Relaxed crystal structures

ScPaHf23Si7O64 (P1), relaxed in r2SCAN:
{"group": "P1", "cell": {"a": 11.073, "b": 10.002, "c": 10.431, "alpha": 90.21, "beta": 89.49, "gamma": 63.02}, "sites": [["Hf", "1a", 0.01, 0.998, 0.999], ["Pa", "1a", 0.2675, 0.6148, 0.0068], ["Sc", "1a", 0.028, 0.7599, 0.2609], ["Hf", "1a", 1.0218, 0.2594, 0.2483], ["Si", "1a", 0.5178, 0.2362, -0.0006], ["Si", "1a", 0.5167, 0.7435, 1.0006], ["Si", "1a", 0.011, 0.4921, -0.0016], ["Si", "1a", 0.2663, 0.1452, 0.4953], ["Si", "1a", 0.7671, 0.8959, 0.4959], ["Si", "1a", 0.2679, 0.6433, 0.5015], ["Si", "1a", 0.7693, 0.3945, 0.504], ["Hf", "1a", 1.0172, 0.0195, 0.499], ["Hf", "1a", 0.5196, 0.268, 0.5001], ["Hf", "1a", 0.5158, 0.7706, 0.4992], ["Hf", "1a", 1.0178, 0.5182, 0.4979], ["Hf", "1a", 0.2692, 0.1224, 0.9951], ["Hf", "1a", 0.7637, 0.865, 0.995], ["Hf", "1a", 0.7595, 0.3774, 0.0075], ["Hf", "1a", 0.254, 0.8914, 0.7511], ["Hf", "1a", 0.7533, 0.1304, 0.7579], ["Hf", "1a", 0.003, 0.2668, 0.7487], ["Hf", "1a", 0.9972, 0.7717, 0.7384], ["Hf", "1a", 0.7805, 0.1242, 0.2489], ["Hf", "1a", 0.2734, 0.8772, 0.2501], ["Hf", "1a", 0.5253, 1.0094, 0.2527], ["Hf", "1a", 0.5325, 0.5074, 0.265], ["Hf", "1a", 0.2526, 0.3845, 0.7469], ["Hf", "1a", 0.7519, 0.6305, 0.7535], ["Hf", "1a", 0.5044, 0.0191, 0.7361], ["Hf", "1a", 0.5075, 0.5185, 0.7396], ["Hf", "1a", 0.78, 0.6325, 0.2523], ["Hf", "1a", 0.2796, 0.3709, 0.2546], ["O", "1a", 0.1395, 0.0495, 0.9059], ["O", "1a", 0.8912, 0.9408, 0.8968], ["O", "1a", 0.1393, 0.8271, 0.1038], ["O", "1a", 0.8983, 0.1793, 0.0996], ["O", "1a", 0.6279, 0.7782, 0.9196], ["O", "1a", 0.4124, 0.1975, 0.9125], ["O", "1a", 0.613, 0.5933, 0.0858], ["O", "1a", 0.4118, 0.3846, 0.0851], ["O", "1a", 0.6244, 0.2827, 0.9228], ["O", "1a", 0.4195, 0.6928, 0.911], ["O", "1a", 0.1102, 0.3397, 0.0799], ["O", "1a", 0.906, 0.6464, 0.0764], ["O", "1a", 0.4106, 0.8961, 0.0787], ["O", "1a", 0.6127, 0.0862, 0.0833], ["O", "1a", 0.9122, 0.4395, 0.9146], ["O", "1a", 0.1181, 0.5353, 0.9153], ["O", "1a", 0.3696, 0.1936, 0.4125], ["O", "1a", 0.6634, 0.8485, 0.416], ["O", "1a", 0.376, 0.4943, 0.5823], ["O", "1a", 0.6633, 0.5443, 0.5891], ["O", "1a", 0.1653, 0.0967, 0.4123], ["O", "1a", 0.8639, 0.9495, 0.4091], ["O", "1a", 0.1666, 0.7921, 0.5905], ["O", "1a", 0.8717, 0.2476, 0.5886], ["O", "1a", 0.3707, 0.9956, 0.5777], ["O", "1a", 0.6643, 0.045, 0.5832], ["O", "1a", 0.1693, 0.5897, 0.4205], ["O", "1a", 0.8688, 0.4458, 0.4197], ["O", "1a", 0.6646, 0.3486, 0.4226], ["O", "1a", 0.3702, 0.694, 0.4187], ["O", "1a", 0.8744, 0.7481, 0.5779], ["O", "1a", 0.167, 0.2972, 0.5803], ["O", "1a", 0.1123, 0.0648, 0.6567], ["O", "1a", 0.9167, 0.9761, 0.6559], ["O", "1a", 0.1167, 0.8738, 0.3478], ["O", "1a", 0.9212, 0.1606, 0.3439], ["O", "1a", 0.6134, 0.8106, 0.6587], ["O", "1a", 0.4182, 0.2242, 0.6563], ["O", "1a", 0.6184, 0.6256, 0.3442], ["O", "1a", 0.4249, 0.4067, 0.3414], ["O", "1a", 0.6127, 0.3089, 0.6642], ["O", "1a", 0.4196, 0.7249, 0.6619], ["O", "1a", 0.1123, 0.3718, 0.3361], ["O", "1a", 0.9251, 0.6578, 0.3405], ["O", "1a", 0.4235, 0.9057, 0.3361], ["O", "1a", 0.6135, 0.1256, 0.3362], ["O", "1a", 0.9206, 0.4716, 0.6638], ["O", "1a", 0.1105, 0.5643, 0.6607], ["O", "1a", 0.3572, 0.1677, 0.1646], ["O", "1a", 0.6728, 0.8296, 0.1632], ["O", "1a", 0.3634, 0.4796, 0.8319], ["O", "1a", 0.6726, 0.5036, 0.8362], ["O", "1a", 0.1626, 0.0737, 0.1541], ["O", "1a", 0.8768, 0.9297, 0.1455], ["O", "1a", 0.1493, 0.7918, 0.8458], ["O", "1a", 0.8733, 0.2102, 0.8512], ["O", "1a", 0.3715, 0.9766, 0.8341], ["O", "1a", 0.6601, 0.0144, 0.8348], ["O", "1a", 0.1662, 0.5676, 0.1658], ["O", "1a", 0.8564, 0.4307, 0.1674], ["O", "1a", 0.6626, 0.3288, 0.1663], ["O", "1a", 0.3731, 0.6651, 0.1713], ["O", "1a", 0.8612, 0.7235, 0.8322], ["O", "1a", 0.1705, 0.2665, 0.8307]]}

TlPaHf23Si7O64 (P1), relaxed in r2SCAN:
{"group": "P1", "cell": {"a": 11.178, "b": 9.89, "c": 10.458, "alpha": 90.19, "beta": 90.12, "gamma": 63.61}, "sites": [["Tl", "1a", 0.0084, 1.0016, 0.9981], ["Pa", "1a", 0.2653, 0.6149, 0.0047], ["Hf", "1a", 0.9967, 0.2396, 0.2492], ["Si", "1a", 0.519, 0.2387, 0.0002], ["Si", "1a", 0.518, 0.7458, 0.9981], ["Si", "1a", 0.0157, 0.4903, 0.0002], ["Si", "1a", 0.2352, 0.1325, 0.4977], ["Si", "1a", 0.7372, 0.8816, 0.4946], ["Si", "1a", 0.2339, 0.6337, 0.5018], ["Si", "1a", 0.7367, 0.3815, 0.5042], ["Hf", "1a", 0.9853, 0.008, 0.5012], ["Hf", "1a", 0.4913, 0.2536, 0.4995], ["Hf", "1a", 0.4858, 0.7582, 0.4998], ["Hf", "1a", 0.987, 0.5063, 0.4996], ["Hf", "1a", 0.2701, 0.1209, 0.9931], ["Hf", "1a", 0.7624, 0.8617, 0.993], ["Hf", "1a", 0.7578, 0.3793, 0.0077], ["Hf", "1a", 0.0045, 0.7362, 0.2489], ["Hf", "1a", 0.2451, 0.8967, 0.7411], ["Hf", "1a", 0.7498, 0.1369, 0.7514], ["Hf", "1a", 0.0087, 0.2599, 0.7583], ["Hf", "1a", 0.9962, 0.7633, 0.7485], ["Hf", "1a", 0.75, 0.1162, 0.2472], ["Hf", "1a", 0.2417, 0.8695, 0.2607], ["Hf", "1a", 0.5073, 0.9851, 0.2454], ["Hf", "1a", 0.5016, 0.4857, 0.261], ["Hf", "1a", 0.246, 0.3922, 0.7375], ["Hf", "1a", 0.7425, 0.6369, 0.7396], ["Hf", "1a", 0.5053, 0.0116, 0.7456], ["Hf", "1a", 0.509, 0.5091, 0.7503], ["Hf", "1a", 0.7411, 0.6215, 0.2584], ["Hf", "1a", 0.2464, 0.3544, 0.2582], ["O", "1a", 0.1365, 0.0596, 0.8953], ["O", "1a", 0.8906, 0.9274, 0.8962], ["O", "1a", 0.1301, 0.8109, 0.1111], ["O", "1a", 0.8814, 0.1821, 0.1074], ["O", "1a", 0.6188, 0.7897, 0.9105], ["O", "1a", 0.4185, 0.1874, 0.9187], ["O", "1a", 0.6191, 0.5983, 0.0844], ["O", "1a", 0.4188, 0.3896, 0.0859], ["O", "1a", 0.6165, 0.2944, 0.9188], ["O", "1a", 0.4232, 0.685, 0.9166], ["O", "1a", 0.12, 0.34, 0.0831], ["O", "1a", 0.9211, 0.6494, 0.0766], ["O", "1a", 0.4198, 0.9009, 0.0764], ["O", "1a", 0.6196, 0.0892, 0.083], ["O", "1a", 0.9208, 0.4278, 0.923], ["O", "1a", 0.1135, 0.5421, 0.911], ["O", "1a", 0.3352, 0.1851, 0.4175], ["O", "1a", 0.6371, 0.8301, 0.4106], ["O", "1a", 0.3344, 0.4793, 0.5808], ["O", "1a", 0.6366, 0.5334, 0.5888], ["O", "1a", 0.1378, 0.0794, 0.4114], ["O", "1a", 0.8342, 0.9361, 0.4116], ["O", "1a", 0.1361, 0.7842, 0.588], ["O", "1a", 0.8312, 0.2291, 0.5871], ["O", "1a", 0.3313, 0.978, 0.5791], ["O", "1a", 0.6339, 0.032, 0.5776], ["O", "1a", 0.1318, 0.5858, 0.4183], ["O", "1a", 0.8333, 0.4377, 0.422], ["O", "1a", 0.6308, 0.3371, 0.4224], ["O", "1a", 0.3323, 0.689, 0.42], ["O", "1a", 0.8344, 0.7285, 0.5777], ["O", "1a", 0.1368, 0.2831, 0.5831], ["O", "1a", 0.0801, 0.0595, 0.6578], ["O", "1a", 0.892, 0.9578, 0.6542], ["O", "1a", 0.0806, 0.8638, 0.3446], ["O", "1a", 0.8924, 0.1514, 0.3469], ["O", "1a", 0.5828, 0.8067, 0.6556], ["O", "1a", 0.3962, 0.2081, 0.6568], ["O", "1a", 0.5827, 0.6121, 0.3442], ["O", "1a", 0.3924, 0.3952, 0.3426], ["O", "1a", 0.5844, 0.3019, 0.6662], ["O", "1a", 0.3972, 0.7073, 0.6622], ["O", "1a", 0.0818, 0.3599, 0.3398], ["O", "1a", 0.8968, 0.6452, 0.337], ["O", "1a", 0.398, 0.897, 0.3369], ["O", "1a", 0.5846, 0.1143, 0.3328], ["O", "1a", 0.8987, 0.4551, 0.6628], ["O", "1a", 0.0819, 0.5566, 0.6592], ["O", "1a", 0.3546, 0.1636, 0.1627], ["O", "1a", 0.6699, 0.8206, 0.162], ["O", "1a", 0.3581, 0.4747, 0.833], ["O", "1a", 0.6707, 0.5095, 0.836], ["O", "1a", 0.1564, 0.0684, 0.1578], ["O", "1a", 0.8603, 0.9189, 0.1548], ["O", "1a", 0.1558, 0.7802, 0.8379], ["O", "1a", 0.861, 0.2201, 0.847], ["O", "1a", 0.3643, 0.9735, 0.8323], ["O", "1a", 0.6605, 0.016, 0.8328], ["O", "1a", 0.166, 0.5577, 0.1713], ["O", "1a", 0.8547, 0.431, 0.1661], ["O", "1a", 0.6562, 0.3315, 0.1698], ["O", "1a", 0.3666, 0.6702, 0.1694], ["O", "1a", 0.854, 0.7148, 0.8319], ["O", "1a", 0.1725, 0.2709, 0.8324]]}

PbHf24Si7O64 (P1), relaxed in r2SCAN:
{"group": "P1", "cell": {"a": 9.908, "b": 9.939, "c": 10.437, "alpha": 88.53, "beta": 91.6, "gamma": 89.98}, "sites": [["Hf", "1a", 0, 0, 0], ["Pb", "1a", 1.0148, 0.2582, 0.2559], ["Si", "1a", 0.4965, 0.4992, 0.0016], ["Si", "1a", 0.4973, -0.0011, 0.0012], ["Si", "1a", -0.0048, 0.4998, 0.0004], ["Si", "1a", 0.2597, 0.2637, 0.5013], ["Si", "1a", 0.7598, 0.7645, 0.5014], ["Si", "1a", 0.2576, 0.7653, 0.5044], ["Si", "1a", 0.7575, 0.264, 0.5038], ["Hf", "1a", 0.0103, 0.0103, 0.5024], ["Hf", "1a", 0.5092, 0.5121, 0.5024], ["Hf", "1a", 0.5083, 0.0114, 0.5025], ["Hf", "1a", 0.0074, 0.5138, 0.5031], ["Hf", "1a", 0.254, 0.2539, 0.9938], ["Hf", "1a", 0.7454, 0.745, 0.9981], ["Hf", "1a", 0.251, 0.7445, 0.0067], ["Hf", "1a", 0.7415, 0.2502, 0.0058], ["Hf", "1a", 0.0201, 0.7594, 0.2588], ["Hf", "1a", 0.2553, -0.0021, 0.7508], ["Hf", "1a", 0.7575, 0.9895, 0.7469], ["Hf", "1a", 0.0025, 0.2469, 0.7544], ["Hf", "1a", 0.9948, 0.7439, 0.76], ["Hf", "1a", 0.7606, 0.0007, 0.2427], ["Hf", "1a", 0.2669, 0.9949, 0.2435], ["Hf", "1a", 0.5121, 0.2603, 0.2633], ["Hf", "1a", 0.5177, 0.7574, 0.2628], ["Hf", "1a", 0.2589, 0.4982, 0.742], ["Hf", "1a", 0.756, 0.4916, 0.745], ["Hf", "1a", 0.5035, 0.2458, 0.7503], ["Hf", "1a", 0.4949, 0.7455, 0.7554], ["Hf", "1a", 0.7644, 0.5041, 0.2506], ["Hf", "1a", 0.2674, 0.4964, 0.2462], ["O", "1a", 0.1149, 0.1248, 0.9025], ["O", "1a", 0.8821, 0.8765, 0.9018], ["O", "1a", 0.1253, 0.8817, 0.1015], ["O", "1a", 0.8678, 0.1053, 0.0915], ["O", "1a", 0.5879, 0.6098, 0.922], ["O", "1a", 0.3996, 0.3996, 0.9136], ["O", "1a", 0.6014, 0.4004, 0.0865], ["O", "1a", 0.3901, 0.5877, 0.0851], ["O", "1a", 0.5928, 0.1089, 0.9218], ["O", "1a", 0.3966, 0.8967, 0.9167], ["O", "1a", 0.1075, 0.4018, 0.08], ["O", "1a", 0.8886, 0.5914, 0.0833], ["O", "1a", 0.3863, 0.0886, 0.0801], ["O", "1a", 0.6074, 0.9015, 0.085], ["O", "1a", 0.8985, 0.3944, 0.9161], ["O", "1a", 0.0865, 0.6153, 0.9236], ["O", "1a", 0.3609, 0.3616, 0.4144], ["O", "1a", 0.6498, 0.6681, 0.4234], ["O", "1a", 0.3584, 0.6584, 0.5868], ["O", "1a", 0.6615, 0.3659, 0.5871], ["O", "1a", 0.1539, 0.166, 0.4204], ["O", "1a", 0.8593, 0.8616, 0.4124], ["O", "1a", 0.1665, 0.8693, 0.5889], ["O", "1a", 0.8602, 0.1611, 0.5881], ["O", "1a", 0.3636, 0.1603, 0.5835], ["O", "1a", 0.6661, 0.8687, 0.5835], ["O", "1a", 0.1462, 0.6723, 0.425], ["O", "1a", 0.8538, 0.3696, 0.4207], ["O", "1a", 0.6457, 0.171, 0.4246], ["O", "1a", 0.3596, 0.8619, 0.4175], ["O", "1a", 0.86, 0.6595, 0.5858], ["O", "1a", 0.1654, 0.3692, 0.582], ["O", "1a", 0.105, 0.1061, 0.6592], ["O", "1a", 0.9187, 0.9103, 0.6603], ["O", "1a", 0.1039, 0.9228, 0.3417], ["O", "1a", 0.9027, 0.1037, 0.3451], ["O", "1a", 0.6014, 0.6039, 0.6648], ["O", "1a", 0.4178, 0.4112, 0.6601], ["O", "1a", 0.6007, 0.4243, 0.3401], ["O", "1a", 0.4072, 0.606, 0.3429], ["O", "1a", 0.6053, 0.1012, 0.6646], ["O", "1a", 0.4159, 0.9125, 0.6644], ["O", "1a", 0.1034, 0.4268, 0.3407], ["O", "1a", 0.9091, 0.6089, 0.3409], ["O", "1a", 0.4079, 0.1032, 0.3396], ["O", "1a", 0.602, 0.9213, 0.3404], ["O", "1a", 0.9179, 0.412, 0.663], ["O", "1a", 0.1012, 0.6055, 0.6655], ["O", "1a", 0.3463, 0.3334, 0.1638], ["O", "1a", 0.6584, 0.6599, 0.1669], ["O", "1a", 0.3334, 0.659, 0.8384], ["O", "1a", 0.6561, 0.3465, 0.8397], ["O", "1a", 0.1436, 0.1396, 0.147], ["O", "1a", 0.8634, 0.8508, 0.1527], ["O", "1a", 0.1421, 0.861, 0.8515], ["O", "1a", 0.8539, 0.1415, 0.8466], ["O", "1a", 0.3471, 0.159, 0.8339], ["O", "1a", 0.6461, 0.8483, 0.8387], ["O", "1a", 0.1579, 0.6489, 0.1686], ["O", "1a", 0.843, 0.3454, 0.1642], ["O", "1a", 0.6444, 0.1563, 0.1678], ["O", "1a", 0.3597, 0.8365, 0.165], ["O", "1a", 0.8348, 0.6477, 0.8373], ["O", "1a", 0.1548, 0.3592, 0.8361]]}
